Relaxed surfaces of Y3IrO6 (R-3)

Miller indices refer to the conventional cell with roughly a = 9.6 Å, c = 10.6 Å. A slab's termination, or an adsorbate's site, needn't be the most stable one. Unless it was free, the lattice is the bulk crystal's, which may come from another functional.

A (0001) slab (8 Ir, 48 O and 24 Y atoms), relaxed in r2SCAN with the first 36 atoms held:
80
Lattice="9.6696 0 0 4.8348 8.3741 0 0 0 27.9422" pbc="T T F"
O 7.822 0.307 11.665
O 1.189 1.446 11.665
O 5.493 6.621 11.665
O 8.569 4.188 12.042
O 11.427 5.327 12.042
O 9.012 7.233 12.042
Y 3.32 0.944 12.449
Y 7.192 2.403 12.449
Y 3.992 5.027 12.449
Ir 0 0 12.647
Y 10.512 3.347 12.845
Y 7.312 5.971 12.845
Y 11.184 7.43 12.845
O 5.492 1.141 13.252
O 3.077 3.047 13.252
O 5.935 4.186 13.252
O 9.012 1.753 13.629
O 13.315 6.928 13.629
O 6.682 8.067 13.629
Ir 4.835 2.791 14.313
O 10.328 3.83 14.997
O 7.822 5.889 14.997
O 10.859 7.029 14.997
O 3.735 1.397 15.374
O 6.592 2.536 15.374
O 4.177 4.441 15.374
Y 8.827 2.235 15.781
Y 12.99 6.527 15.781
Y 7.192 7.986 15.781
Ir 9.67 5.583 15.979
Y 5.677 0.556 16.177
Y 2.478 3.18 16.177
Y 6.35 4.639 16.177
O 7.912 0.256 16.584
O 1.1 1.394 16.584
O 5.492 6.724 16.584
O 8.861 2.249 7.354
Ir 9.432 0.643 7.985
O 5.431 1.045 8.425
O 3.052 3.158 8.428
O 5.978 4.277 8.413
O 13.489 7.071 8.635
O 6.473 8.186 8.64
Y 7.992 3.672 8.904
Y 8.759 7.989 9.04
Y 12.196 5.163 9.053
Ir 4.863 2.815 9.343
Y 7.198 0.292 9.533
Y 1.588 1.951 9.541
Y 5.704 6.213 9.474
O 8.018 5.85 9.638
O 10.68 6.869 9.646
O 10.272 4.007 9.677
O 3.643 1.331 10.323
O 6.804 2.453 10.253
O 4.177 4.608 10.314
Ir 9.656 5.571 10.878
O 8.513 4.145 16.977
O 11.494 5.3 16.977
O 9.003 7.304 16.977
Ir 0 0 17.688
O 5.422 1.117 18.239
O 3.091 3.121 18.239
O 5.992 4.137 18.239
O 9.073 1.58 18.838
O 13.434 7.068 18.838
O 6.501 8.101 18.838
Y 8.292 3.788 19.224
Y 11.913 5.287 19.224
Y 8.804 7.674 19.224
Ir 4.835 2.791 19.301
Y 7.163 0.481 19.396
Y 1.669 1.93 19.396
Y 5.672 5.963 19.396
O 10.415 3.838 19.834
O 7.785 5.81 19.834
O 10.808 7.101 19.834
O 3.676 1.385 20.184
O 6.632 2.491 20.184
O 4.196 4.498 20.184

A (21-34) slab (12 Ir, 72 O and 36 Y atoms), relaxed in r2SCAN:
120
Lattice="6.5012 0 0 1.3796 21.158 0 0 0 25.7586" pbc="T T F"
O 4.243 17.445 7.614
O 5.814 19.821 7.643
O 5.668 11.689 7.778
O 5.307 2.925 7.934
O 0.586 6.44 7.894
O 4.332 7.705 7.883
Y 4.294 9.877 7.939
O 2.32 14.055 7.934
O 2.502 0.667 7.966
O 2.227 9.323 8.011
Ir 6.167 17.9 8.033
Y 3.649 19.658 8.003
Y 6.742 13.58 8.107
Y 2.429 16.314 8.144
Y 4.737 0.847 8.223
Y 0.578 4.278 8.241
O 2.752 5.194 8.256
Ir 2.448 7.202 8.34
O 6.644 15.809 8.336
O 1.703 18.418 8.376
Y 3.829 3.801 9.434
Y 5.748 7.159 9.429
O 6.314 0.29 9.704
O 1.622 3 9.692
O 3.577 11.155 9.663
O 5.734 9.606 9.82
Ir 1.825 0.948 9.921
O 5.745 4.971 9.895
Y 1.55 9.996 9.905
Ir 5.532 11.688 9.864
Y 3.096 13.374 9.862
O 5.308 13.714 9.856
O 1.331 7.725 9.959
O 1.024 12.345 10.027
O 3.219 15.724 10.043
O 5.978 18.021 10.018
O 3.824 1.563 10.125
O 3.498 19.98 10.145
Y 5.487 15.885 10.31
Y 1.304 19.309 10.396
O 3.167 4.788 11.446
O 4.738 7.367 11.571
Y 5.344 1.134 11.669
Y 2.482 6.978 11.67
Y 4.517 18.842 11.735
Y 1.226 3.655 11.834
Ir 5.118 5.329 11.833
O 2.542 9.375 11.792
O 7.085 15.365 11.769
O 1.081 1.353 11.889
O 5.275 11.775 11.935
O 2.321 18.06 11.933
Y 4.76 9.569 11.992
O 2.787 13.831 12.049
Ir 2.577 15.989 12.021
O 6.423 20.073 11.98
O 5.488 3.334 12.167
O 0.598 5.817 12.217
Y 7.076 13.141 12.226
O 4.584 16.641 12.268
O 6.349 9.071 13.491
Y 3.857 12.571 13.532
O 3.833 19.895 13.542
O 4.065 1.22 13.591
Ir 1.855 9.723 13.737
O 1.645 11.881 13.709
O 4.51 5.639 13.778
O 2.111 7.652 13.826
O 5.658 13.937 13.824
Y 6.173 16.143 13.767
Y 1.826 0.899 13.925
O 1.971 3.201 13.869
Ir 5.815 20.383 13.926
Y 6.416 6.87 14.023
O 3.848 10.347 13.99
O 1.89 16.337 13.967
Y 4.209 3.42 14.09
Y 1.95 18.734 14.089
O 6.195 18.345 14.188
O 7.766 20.924 14.312
Y 3.128 6.403 15.363
Y 5.446 9.827 15.449
O 5.73 2.991 15.634
O 0.934 5.732 15.614
O 4.955 7.691 15.741
O 1.212 9.988 15.716
O 3.407 13.367 15.732
Ir 1.227 3.606 15.837
O 3.101 17.987 15.799
O 5.625 11.998 15.902
Y 1.336 12.338 15.897
Ir 5.401 14.024 15.894
Y 2.882 15.716 15.853
O 5.199 16.106 15.938
O 5.188 20.741 15.863
O 1.43 1.554 16.066
O 3.24 4.265 16.054
O 7.356 14.557 16.096
Y 5.724 0.753 16.325
Y 5.185 18.553 16.329
O 2.729 7.294 17.383
O 4.289 9.903 17.423
Ir 1.984 18.51 17.418
Y 2.474 0.276 17.517
Y 4.816 3.707 17.535
O 1.68 20.518 17.503
Y 2.003 9.398 17.615
Ir 4.766 7.812 17.726
Y 4.191 12.132 17.652
O 2.205 16.389 17.748
O 4.246 1.629 17.824
O 0.55 3.887 17.793
Y 0.783 6.054 17.756
O 2.112 11.657 17.825
Y 6.639 15.835 17.819
O 6.601 18.007 17.876
O 3.846 19.272 17.865
O 5.265 14.023 17.981
O 5.119 5.891 18.116
O 6.69 8.267 18.145

A (11-23) slab (8 Ir, 48 O and 24 Y atoms), relaxed in r2SCAN with the first 31 atoms held:
80
Lattice="6.5012 0 0 0.6898 15.1258 0 0 0 25.9716" pbc="T T F"
O 5.158 4.013 11.026
Y 0.599 5.281 11.168
O 2.61 1.51 11.414
O 5.487 14.672 11.398
Y 4.847 1.832 11.55
O 3.851 12.079 11.65
Y 3.27 14.329 11.701
Ir 5.811 12.691 11.899
Y 1.852 11.053 12.096
O 1.271 13.303 12.148
Y 6.086 8.424 12.248
O 1.822 8.746 12.384
O 6.135 10.71 12.399
Y 3.833 4.975 12.629
O 1.631 4.256 12.835
O 5.775 6.244 12.771
O 6.364 1.555 13.137
Ir 1.871 2.201 13.27
O 3.88 2.848 13.404
O 2.111 0.146 13.706
O 5.158 13.285 13.769
Y 7.1 14.554 13.912
O 4.798 8.818 14.142
O 2.61 10.783 14.157
Y 4.847 11.104 14.293
O 3.161 6.226 14.393
Y 2.58 8.475 14.445
Ir 5.122 6.837 14.642
Y 1.162 5.199 14.839
O 0.581 7.449 14.891
Y 5.396 2.571 14.991
O 3.286 11.605 7.906
O 1.265 13.138 7.921
O 5.855 9.776 8.328
Ir 3.202 13.43 8.387
O 4.674 14.53 8.4
Y 1.104 11.038 8.473
O 3.222 7.39 8.648
O 5.34 5.498 8.767
Y 5.409 7.729 8.887
O 3.763 2.991 8.972
Y 3.179 5.222 8.989
Ir 5.702 3.535 9.196
Y 1.951 1.876 9.42
O 1.218 4.05 9.367
Y 6.618 14.342 9.379
O 2.378 14.789 9.634
O 6.18 1.555 9.654
Y 4.42 10.848 9.709
O 6.355 12.107 10.008
O 2.26 10.091 10.084
O 0.525 7.391 10.414
Ir 2.529 8.054 10.519
O 4.523 8.719 10.676
O 2.795 5.995 11.002
O 1.116 2.866 15.075
O 5.424 4.84 15.094
O 5.037 0.436 15.449
Y 3.877 14.236 15.389
O 1.644 13.594 15.582
O 6.434 10.827 15.872
Ir 1.914 11.537 16.002
O 3.925 12.135 16.148
O 2.203 9.532 16.373
Y 3.987 5.174 16.741
O 4.541 7.368 16.663
O 1.953 4.767 16.825
O 4.139 2.989 16.948
Y 6.594 8.684 16.947
Y 1.853 2.5 17.038
O 2.547 0.368 17.177
Ir 4.556 0.953 17.37
O 6.503 1.521 17.561
Y 5.583 11.856 17.631
Y 1.274 14.378 17.566
O 5.601 14.106 17.742
O 1.259 12.21 17.903
Y 3.28 8.728 17.981
O 5.143 9.83 18.269
O 1.418 7.875 18.363

A (0001) slab (16 Ir, 96 O and 48 Y atoms), relaxed in r2SCAN:
160
Lattice="9.6696 0 0 0 16.7482 0 0 0 28.6259" pbc="T T F"
O 0.784 14.542 7.34
Ir 0.211 16.128 7.993
O 1.828 5.238 8.442
O 3.71 12.513 8.431
O 8.475 4.187 8.51
O 9.064 7.307 8.546
O 4.25 15.696 8.461
O 6.592 13.613 8.589
O 8.03 0.193 8.688
O 1.001 1.311 8.663
O 5.593 6.616 8.862
O 2.942 8.605 8.871
O 5.966 9.897 8.881
Y 1.682 13.082 8.87
Y 5.754 0.356 9.164
Y 2.314 3.264 9.15
Y 6.506 4.74 9.379
Ir 0.017 5.57 9.39
Y 3.441 6.569 9.404
Y 7.094 8.074 9.425
Y 0.845 8.745 9.382
Y 3.961 10.484 9.45
Y 7.126 11.622 9.403
Ir 4.775 13.954 9.412
Y 8.795 2.186 9.471
Y 2.454 16.469 9.538
Y 8.093 14.821 9.621
O 3.817 1.472 9.698
O 4.199 4.307 9.733
O 1.658 11 9.738
O 6.527 2.449 9.758
O 8.616 9.907 9.751
O 9.139 12.851 9.806
O 2.803 14.313 10.257
O 0.622 3.79 10.369
O 6.01 15.387 10.446
O 7.971 5.939 10.48
O 1.211 6.85 10.458
O 5.323 12.287 10.505
Ir 4.845 2.763 10.887
Ir 0.012 11.213 10.902
O 8.976 1.744 11.666
O 3.693 6.896 11.654
O 6.704 8.107 11.672
O 4.139 10.105 11.691
O 1.879 16.499 11.685
O 8.468 15.27 11.756
O 3.054 3.032 11.94
O 5.993 4.223 11.887
O 0.685 9.45 11.858
O 7.823 11.452 11.904
O 5.502 1.098 11.999
O 1.091 12.559 12.087
Y 2.418 14.366 12.442
Y 0.828 3.326 12.49
Y 7.357 6.033 12.546
Y 1.591 7.394 12.528
Ir 4.843 8.366 12.64
Y 5.601 11.682 12.576
Y 6.366 15.796 12.588
Ir 0.002 0.004 12.665
Y 7.161 2.402 12.806
Y 4.021 4.985 12.789
Y 8.182 9.37 12.783
Y 2.308 10.776 12.815
Y 3.353 0.969 12.856
Y 8.829 13.353 12.869
O 8.552 4.157 13.333
O 1.8 5.282 13.274
O 9.056 7.303 13.33
O 3.655 12.572 13.312
O 6.593 13.662 13.335
O 4.149 15.608 13.28
O 1.195 1.437 13.635
O 5.482 6.618 13.622
O 7.864 0.333 13.673
O 3.028 8.701 13.659
O 6.028 9.758 13.681
O 0.638 15.016 13.67
Ir 0.031 5.585 14.305
Ir 4.803 13.954 14.321
O 8.476 9.782 14.945
O 3.639 1.354 14.991
O 6.64 2.459 14.953
O 4.197 4.523 14.956
O 1.807 10.838 14.967
O 9.022 12.922 15.004
O 0.686 3.932 15.346
O 7.911 5.877 15.291
O 1.179 6.967 15.314
O 5.449 12.237 15.296
O 5.952 15.383 15.293
O 3.035 14.257 15.352
Y 7.343 0.389 15.819
Y 1.482 1.822 15.77
Y 5.675 6.187 15.757
Y 2.526 8.764 15.811
Y 6.322 10.17 15.843
Y 0.814 14.554 15.837
Ir 4.832 2.787 15.961
Y 8.138 3.744 16.038
Y 8.903 7.858 16.05
Ir 9.662 11.174 15.986
Y 3.244 12.145 16.098
Y 7.148 13.507 16.08
Y 4.007 16.213 16.136
Y 2.417 5.173 16.184
O 3.743 6.981 16.539
O 9.002 1.693 16.627
O 6.681 8.087 16.722
O 8.512 15.317 16.738
O 1.781 16.507 16.686
O 4.149 10.089 16.768
O 2.956 3.041 16.941
O 6.036 4.269 16.87
O 0.696 9.435 16.935
O 5.529 1.048 16.96
O 7.8 11.433 16.954
O 1.141 12.643 16.972
Ir 9.659 0.029 17.739
Ir 4.823 8.326 17.724
O 9.182 7.253 18.121
O 6.533 13.601 18.146
O 8.494 4.153 18.18
O 3.624 12.689 18.167
O 4.213 15.75 18.257
O 2.032 5.227 18.369
O 5.365 6.689 18.82
O 7.977 0.342 18.868
O 1.018 1.319 18.928
O 3.176 8.539 18.888
O 5.888 9.633 18.875
O 0.635 15.232 18.893
Y 6.411 4.718 19.005
Y 2.381 3.07 19.088
Y 5.709 0.605 19.155
Ir 0.06 5.586 19.214
Y 7.379 7.918 19.223
Y 0.874 9.056 19.176
Y 3.99 10.795 19.244
Y 7.41 11.465 19.201
Y 1.394 12.97 19.222
Ir 4.818 13.97 19.236
Y 7.998 14.8 19.247
Y 8.75 2.435 19.462
Y 2.521 16.276 19.476
O 8.538 9.642 19.744
Y 3.153 6.457 19.756
O 1.893 10.935 19.755
O 8.911 12.924 19.764
O 6.474 2.599 19.938
O 3.834 1.48 19.963
O 7.912 5.927 20.037
O 5.44 12.232 20.08
O 6.03 15.353 20.116
O 0.585 3.843 20.165
O 1.125 7.027 20.195
O 3.006 14.301 20.184
Ir 4.623 3.412 20.633
O 4.051 4.998 21.286
